Relaxed structures: Pnma Sr2Si(100) on P4/mmm K2PtCl4(001)

2 cells of Sr2Si(100) on 2 of K2PtCl4(001), with [010] along [110]; the film is strained by +3.1% and −3.7% in the plane and +0.0% along its normal. The learned potential PET-MAD placed the film on the substrate, for up to three pairs of terminations. DFT then relaxed up to 6 Å on each side of the interface, with the rest of the substrate held and the rest of the film rigid, and the same atoms of each slab alone.

The interface (40 Cl, 20 K, 10 Pt, 24 Si and 48 Sr atoms), relaxed in r2SCAN+rVV10:
142
Lattice="6.9727 6.9727 0 -6.9727 6.9727 0 0 0 57.6" pbc="T T F"
K 0.008 3.487 6.63
K 0.008 10.46 6.63
Cl -1.644 8.599 8.349
Cl 5.329 8.599 8.349
Cl -5.333 5.339 8.374
Cl -1.644 5.336 8.359
Cl 1.64 5.339 8.374
Cl 5.329 5.336 8.359
Pt -0.002 6.97 8.392
Pt 6.971 6.97 8.392
Cl -5.332 8.604 8.37
Cl 1.641 8.604 8.37
K -3.483 6.973 10.341
K 3.49 6.973 10.341
K -0.002 3.489 10.437
K -0.003 10.462 10.437
Pt 0 0 12.421
Cl -1.636 1.636 12.421
Cl 1.636 1.636 12.421
Cl -5.336 5.336 12.421
Cl -1.636 5.336 12.421
Cl 1.636 5.336 12.421
Cl 5.336 5.336 12.421
Pt 0 6.973 12.421
Cl -1.636 8.609 12.421
Cl 1.636 8.609 12.421
K 0 3.486 14.446
K -3.486 6.973 14.446
K 3.486 6.973 14.446
K 0 10.459 14.446
Pt 0 0 16.47
Cl -1.636 1.636 16.47
Cl 1.636 1.636 16.47
Cl -5.336 5.336 16.47
Cl -1.636 5.336 16.47
Cl 1.636 5.336 16.47
Cl 5.336 5.336 16.47
Pt 0 6.973 16.47
Cl -1.636 8.609 16.47
Cl 1.636 8.609 16.47
K 0 3.486 18.494
K -3.486 6.973 18.494
K 3.486 6.973 18.494
K 0 10.459 18.494
Pt 0 0 20.519
Cl -1.636 1.636 20.519
Cl 1.636 1.636 20.519
Cl -5.336 5.336 20.519
Cl -1.636 5.336 20.519
Cl 1.636 5.336 20.519
Cl 5.336 5.336 20.519
Pt 0 6.973 20.519
Cl -1.636 8.609 20.519
Cl 1.636 8.609 20.519
K 3.5 6.796 22.43
K 0.005 10.501 22.521
K -0.085 3.697 22.638
K -3.428 6.916 22.601
Cl 1.665 1.837 24.189
Pt 0.395 6.771 24.233
Cl -1.23 8.398 24.197
Cl 1.314 12.541 24.338
Cl 1.938 5.134 24.647
Pt -0.08 0.387 24.765
Cl -1.45 2.281 25.276
Cl 5.213 5.869 25.487
K 2.893 7.854 25.575
Cl -2.448 5.592 25.668
K -4.348 7.601 26.702
Cl 1.016 9.87 26.662
Sr -0.558 7.381 26.966
Sr -3.271 3.695 27.518
Sr 2.543 4.574 27.733
Sr 6.055 7.579 27.877
Si 3.098 7.502 29.103
Si -0.462 4.026 29.192
Si -2.423 9.306 29.24
Si -5.621 5.901 29.429
Sr 0.718 9.797 29.583
Sr -2.598 6.273 30.092
Sr 1.532 2.056 30.834
Sr 4.994 5.468 30.892
Sr 1.002 6.173 31.207
Sr 4.358 9.583 31.289
Sr -1.909 9.005 32.421
Sr -5.411 5.477 32.467
Si -0.616 0.713 33.246
Si 2.871 4.2 33.246
Si -2.36 5.945 33.208
Si 1.127 9.431 33.208
Sr -0.151 3.721 34.017
Sr 3.336 7.208 34.017
Sr -4.335 7.91 35.097
Sr -0.849 11.397 35.097
Sr -3.631 3.714 35.403
Sr -0.144 7.2 35.403
Sr -0.843 0.928 36.485
Sr 2.644 4.415 36.485
Si -0.374 3.929 37.255
Si -5.603 5.676 37.292
Si 3.112 7.415 37.255
Si -2.117 9.162 37.292
Sr -2.584 6.157 38.063
Sr 0.902 9.643 38.063
Sr 1.6 1.968 39.146
Sr 5.086 5.454 39.146
Sr -2.594 2.677 39.45
Sr 0.892 6.163 39.45
Sr -5.379 5.463 40.528
Sr -1.893 8.949 40.528
Si -0.616 0.713 41.34
Si 2.871 4.2 41.34
Si -2.36 5.945 41.302
Si 1.127 9.431 41.302
Sr -0.151 3.721 42.111
Sr 3.336 7.208 42.111
Sr -4.335 7.91 43.191
Sr -0.849 11.397 43.191
Sr -3.631 3.714 43.496
Sr -0.144 7.2 43.496
Sr -0.843 0.928 44.579
Sr 2.644 4.415 44.579
Si -0.374 3.929 45.349
Si 3.112 7.415 45.349
Si -5.603 5.676 45.386
Si -2.117 9.162 45.386
Sr -2.578 6.138 46.098
Sr 0.908 9.625 46.098
Sr 1.607 1.959 47.275
Sr 5.093 5.446 47.275
Sr -2.585 2.655 47.627
Sr 0.901 6.141 47.627
Sr -5.234 5.309 48.592
Sr -1.747 8.796 48.592
Si -2.304 5.866 49.274
Si 1.183 9.353 49.274
Si -0.521 0.591 49.687
Si 2.965 4.078 49.687
Sr -0.288 3.837 50.478
Sr 3.198 7.323 50.478
Sr -4.467 8.023 50.958
Sr -0.981 11.509 50.958

The strained slab of Pnma Sr2Si(100) alone (24 Si and 48 Sr atoms), relaxed in r2SCAN+rVV10:
72
Lattice="6.9727 6.9727 0 -6.9727 6.9727 0 0 0 38.4" pbc="T T F"
Sr -3.526 3.611 7.537
Sr -0.039 7.097 7.537
Sr -0.733 0.815 7.961
Sr 2.753 4.301 7.961
Si -0.5 4.068 8.805
Si 2.987 7.554 8.805
Si -5.688 5.772 9.244
Si -2.202 9.259 9.244
Sr -2.756 6.327 9.887
Sr 0.731 9.813 9.887
Sr 1.557 2.014 10.819
Sr 5.043 5.5 10.819
Sr -2.623 2.705 11.243
Sr 0.863 6.191 11.243
Sr -5.423 5.511 12.378
Sr -1.937 8.997 12.378
Si -2.38 5.958 13.112
Si 1.106 9.445 13.112
Si -0.636 0.727 13.15
Si 2.85 4.213 13.15
Sr -0.171 3.735 13.921
Sr 3.315 7.221 13.921
Sr -4.356 7.923 15.001
Sr -0.869 11.41 15.001
Sr -3.651 3.727 15.307
Sr -0.165 7.213 15.307
Sr -0.863 0.942 16.389
Sr 2.623 4.428 16.389
Si -0.394 3.942 17.16
Si -5.624 5.689 17.196
Si 3.092 7.428 17.16
Si -2.137 9.175 17.196
Sr -2.605 6.17 17.967
Sr 0.882 9.657 17.967
Sr 1.579 1.981 19.05
Sr 5.066 5.468 19.05
Sr -2.615 2.69 19.354
Sr 0.872 6.176 19.354
Sr -5.4 5.476 20.432
Sr -1.914 8.963 20.432
Si -0.636 0.727 21.244
Si 2.85 4.213 21.244
Si -2.38 5.958 21.206
Si 1.106 9.445 21.206
Sr -0.171 3.735 22.015
Sr 3.315 7.221 22.015
Sr -4.356 7.923 23.095
Sr -0.869 11.41 23.095
Sr -3.651 3.727 23.4
Sr -0.165 7.213 23.4
Sr -0.863 0.942 24.483
Sr 2.623 4.428 24.483
Si -0.394 3.942 25.253
Si -5.624 5.689 25.29
Si 3.092 7.428 25.253
Si -2.137 9.175 25.29
Sr -2.599 6.152 26.002
Sr 0.887 9.638 26.002
Sr 1.587 1.972 27.179
Sr 5.073 5.459 27.179
Sr -2.606 2.668 27.531
Sr 0.881 6.154 27.531
Sr -5.254 5.323 28.496
Sr -1.768 8.809 28.496
Si -2.324 5.88 29.178
Si 1.162 9.366 29.178
Si -0.542 0.604 29.591
Si 2.944 4.091 29.591
Sr -0.309 3.85 30.382
Sr 3.178 7.336 30.382
Sr -4.488 8.036 30.862
Sr -1.002 11.522 30.862
